Relaxed structures: Fm-3m SrO(100) on Fm-3m PrN(100)

5 cells of SrO(100) on 5 of PrN(100), with [03-1] along [01-3]; the film is strained by +1.0% and +1.0% in the plane and −0.3% along its normal. The learned potential PET-MAD placed the film on the substrate, for up to three pairs of terminations. DFT then relaxed up to 6 Å on each side of the interface, with the rest of the substrate held and the rest of the film rigid, and the same atoms of each slab alone.

The interface (45 N, 35 O, 45 Pr and 35 Sr atoms), relaxed in r2SCAN+rVV10:
160
Lattice="3.6786 7.3572 0 -7.3572 3.6786 0 0 0 53.76" pbc="T T F"
Pr 0.002 0.002 7.28
Pr -3.677 3.68 7.28
Pr 0.002 3.68 7.28
Pr -3.677 7.359 7.28
Pr 0.002 7.359 7.28
N -1.843 1.831 7.389
N -5.522 5.51 7.389
N -1.843 5.51 7.389
N 1.835 5.51 7.389
N -1.843 9.188 7.389
N -0.002 0.002 9.755
Pr -1.838 1.839 9.846
N -3.681 3.681 9.755
N -0.002 3.681 9.755
Pr -5.516 5.518 9.846
Pr -1.838 5.518 9.846
Pr 1.841 5.518 9.846
N -3.681 7.36 9.755
N -0.002 7.36 9.755
Pr -1.838 9.196 9.846
Pr 0 0 12.478
N -1.839 1.839 12.478
Pr -3.679 3.679 12.478
Pr 0 3.679 12.478
N -5.518 5.518 12.478
N -1.839 5.518 12.478
N 1.839 5.518 12.478
Pr -3.679 7.357 12.478
Pr 0 7.357 12.478
N -1.839 9.197 12.478
N 0 0 15.079
Pr -1.839 1.839 15.079
N -3.679 3.679 15.079
N 0 3.679 15.079
Pr -5.518 5.518 15.079
Pr -1.839 5.518 15.079
Pr 1.839 5.518 15.079
N -3.679 7.357 15.079
N 0 7.357 15.079
Pr -1.839 9.197 15.079
Pr 0 0 17.68
N -1.839 1.839 17.68
Pr -3.679 3.679 17.68
Pr 0 3.679 17.68
N -5.518 5.518 17.68
N -1.839 5.518 17.68
N 1.839 5.518 17.68
Pr -3.679 7.357 17.68
Pr 0 7.357 17.68
N -1.839 9.197 17.68
N 0 0 20.282
Pr -1.839 1.839 20.282
N -3.679 3.679 20.282
N 0 3.679 20.282
Pr -5.518 5.518 20.282
Pr -1.839 5.518 20.282
Pr 1.839 5.518 20.282
N -3.679 7.357 20.282
N 0 7.357 20.282
Pr -1.839 9.197 20.282
Pr 0 0 22.883
N -1.839 1.839 22.883
Pr -3.679 3.679 22.883
Pr 0 3.679 22.883
N -5.518 5.518 22.883
N -1.839 5.518 22.883
N 1.839 5.518 22.883
Pr -3.679 7.357 22.883
Pr 0 7.357 22.883
N -1.839 9.197 22.883
N 0.001 3.681 25.438
Pr -1.807 1.869 25.51
Pr -5.548 5.548 25.51
Pr -1.81 5.487 25.507
Pr 1.81 5.489 25.507
Pr -1.841 9.199 25.483
N -3.694 3.678 25.564
N -3.661 7.36 25.562
N -0.002 7.374 25.564
N -3.677 11.02 25.562
N -1.759 1.806 27.951
Pr -3.74 3.719 27.992
N -1.872 5.449 27.951
N -5.477 5.602 27.95
N 1.766 5.559 27.95
Pr -3.613 7.315 27.989
Pr 3.632 7.292 27.997
Pr 0.036 7.42 27.985
N -1.834 9.205 27.992
Pr 0.006 3.684 28.25
O 0.016 3.717 30.915
Sr -1.821 9.237 31.046
Sr -0.437 1.172 31.173
Sr -2.536 4.18 31.17
O -5.04 4.412 31.242
O 3.005 6.025 31.234
Sr 0.472 6.274 31.174
O -2.28 6.711 31.238
Sr -4.79 6.95 31.176
O 0.706 8.784 31.245
O -0.356 1.191 33.659
Sr -2.958 1.52 33.683
Sr 0.016 3.723 33.71
O -2.515 4.099 33.659
Sr -5.134 4.426 33.683
O 0.391 6.256 33.657
Sr -2.188 6.699 33.683
O -4.807 7.031 33.657
O -1.824 9.241 33.721
Sr -4.364 9.609 33.682
Sr -0.35 1.149 36.244
O -2.925 1.517 36.244
O 0.017 3.725 36.244
Sr -2.558 4.092 36.244
O -5.133 4.46 36.244
O 2.96 5.932 36.244
Sr 0.385 6.3 36.244
O -2.19 6.668 36.244
Sr -4.765 7.035 36.244
Sr -1.822 9.242 36.244
O -0.35 1.149 38.811
Sr -2.925 1.517 38.811
Sr 0.017 3.725 38.811
O -2.558 4.092 38.811
Sr -5.133 4.46 38.811
Sr 2.96 5.932 38.811
O 0.385 6.3 38.811
Sr -2.19 6.668 38.811
O -4.765 7.035 38.811
O -1.822 9.242 38.811
Sr -0.35 1.149 41.377
O -2.925 1.517 41.377
O 0.017 3.725 41.377
Sr -2.558 4.092 41.377
O -5.133 4.46 41.377
O 2.96 5.932 41.377
Sr 0.385 6.3 41.377
O -2.19 6.668 41.377
Sr -4.765 7.035 41.377
Sr -1.822 9.242 41.377
O -0.354 1.147 43.946
Sr -2.925 1.518 43.945
Sr 0.018 3.725 43.945
O -2.561 4.09 43.946
Sr -5.132 4.461 43.945
Sr 2.961 5.932 43.945
O 0.382 6.297 43.946
Sr -2.189 6.668 43.945
O -4.768 7.033 43.946
O -1.825 9.24 43.946
O -2.927 1.509 46.413
O 0.015 3.716 46.413
O -5.135 4.452 46.413
O 2.958 5.923 46.413
O -2.192 6.659 46.413
Sr -0.352 1.147 46.477
Sr -2.559 4.09 46.477
Sr 0.384 6.297 46.477
Sr -4.766 7.033 46.477
Sr -1.824 9.24 46.477

The strained slab of Fm-3m SrO(100) alone (35 O and 35 Sr atoms), relaxed in r2SCAN+rVV10:
70
Lattice="3.6786 7.3572 0 -7.3572 3.6786 0 0 0 28.8" pbc="T T F"
Sr -0.346 1.157 6.746
Sr -2.553 4.1 6.746
Sr 0.39 6.308 6.746
Sr -4.76 7.043 6.746
Sr -1.818 9.251 6.746
O -2.921 1.523 6.801
O 0.022 3.73 6.801
O -5.128 4.465 6.801
O 2.965 5.937 6.801
O -2.185 6.673 6.801
O -0.346 1.157 9.251
Sr -2.921 1.526 9.277
Sr 0.022 3.733 9.277
O -2.553 4.1 9.251
Sr -5.128 4.469 9.277
Sr 2.965 5.94 9.277
O 0.39 6.308 9.251
Sr -2.185 6.676 9.277
O -4.761 7.043 9.251
O -1.818 9.25 9.251
Sr -0.345 1.159 11.834
O -2.92 1.527 11.834
O 0.023 3.734 11.834
Sr -2.552 4.102 11.834
O -5.127 4.47 11.834
O 2.966 5.941 11.834
Sr 0.391 6.309 11.834
O -2.184 6.677 11.834
Sr -4.759 7.045 11.834
Sr -1.817 9.252 11.834
O -0.345 1.159 14.4
Sr -2.92 1.527 14.4
Sr 0.023 3.734 14.4
O -2.552 4.102 14.4
Sr -5.127 4.47 14.4
Sr 2.966 5.941 14.4
O 0.391 6.309 14.4
Sr -2.184 6.677 14.4
O -4.759 7.045 14.4
O -1.817 9.252 14.4
Sr -0.345 1.159 16.967
O -2.92 1.527 16.967
O 0.023 3.734 16.967
Sr -2.552 4.102 16.967
O -5.127 4.47 16.967
O 2.966 5.941 16.967
Sr 0.391 6.309 16.967
O -2.184 6.677 16.967
Sr -4.759 7.045 16.967
Sr -1.817 9.252 16.967
O -0.348 1.157 19.535
Sr -2.919 1.527 19.534
Sr 0.024 3.734 19.534
O -2.556 4.099 19.535
Sr -5.127 4.47 19.534
Sr 2.966 5.941 19.534
O 0.387 6.306 19.535
Sr -2.184 6.677 19.534
O -4.763 7.042 19.535
O -1.82 9.249 19.535
O -2.922 1.518 22.003
O 0.021 3.725 22.003
O -5.129 4.461 22.003
O 2.964 5.933 22.003
O -2.186 6.668 22.003
Sr -0.347 1.156 22.066
Sr -2.554 4.099 22.066
Sr 0.389 6.306 22.066
Sr -4.761 7.042 22.066
Sr -1.818 9.249 22.066
